Relaxed crystal structures

LiYZn2 (Fm-3m), relaxed in r2SCAN:
{"group": "Fm-3m", "cell": {"a": 6.713}, "sites": [["Y", "4a", 0, 0, 0], ["Zn", "8c", 0.25, 0.25, 0.25], ["Li", "4b", 0.5, 0.5, 0.5]]}

LiYAl2 (F-43m), relaxed in r2SCAN:
{"group": "F-43m", "cell": {"a": 6.692}, "sites": [["Y", "4a", 0, 0, 0], ["Li", "4c", 0.25, 0.25, 0.25], ["Al", "4b", 0.5, 0.5, 0.5], ["Al", "4d", 0.75, 0.75, 0.75]]}

YZn2Al (Fm-3m), relaxed in r2SCAN:
{"group": "Fm-3m", "cell": {"a": 6.617}, "sites": [["Y", "4a", 0, 0, 0], ["Zn", "8c", 0.25, 0.25, 0.25], ["Al", "4b", 0.5, 0.5, 0.5]]}

YZn2In (Fm-3m), relaxed in r2SCAN:
{"group": "Fm-3m", "cell": {"a": 6.828}, "sites": [["Y", "4a", 0, 0, 0], ["Zn", "8c", 0.25, 0.25, 0.25], ["In", "4b", 0.5, 0.5, 0.5]]}

YMgCd2 (Fm-3m), relaxed in r2SCAN:
{"group": "Fm-3m", "cell": {"a": 7.167}, "sites": [["Y", "4a", 0, 0, 0], ["Cd", "8c", 0.25, 0.25, 0.25], ["Mg", "4b", 0.5, 0.5, 0.5]]}

LuYSb2 (R-3m), relaxed in r2SCAN:
{"group": "R-3m", "cell": {"a": 4.344, "c": 21.274}, "sites": [["Y", "3a", 0, 0, 0], ["Lu", "3b", 0, 0, 0.5], ["Sb", "6c", 0, 0, 0.2479]]}

YScAs2 (R-3m), relaxed in r2SCAN:
{"group": "R-3m", "cell": {"a": 3.999, "c": 19.552}, "sites": [["Y", "3a", 0, 0, 0], ["Sc", "3b", 0, 0, 0.5], ["As", "6c", 0, 0, 0.245]]}

YScAs2 (P4/mmm), relaxed in r2SCAN:
{"group": "P4/mmm", "cell": {"a": 4.009, "c": 5.663}, "sites": [["Y", "1a", 0, 0, 0], ["Sc", "1d", 0.5, 0.5, 0.5], ["As", "1c", 0.5, 0.5, 0], ["As", "1b", 0, 0, 0.5]]}
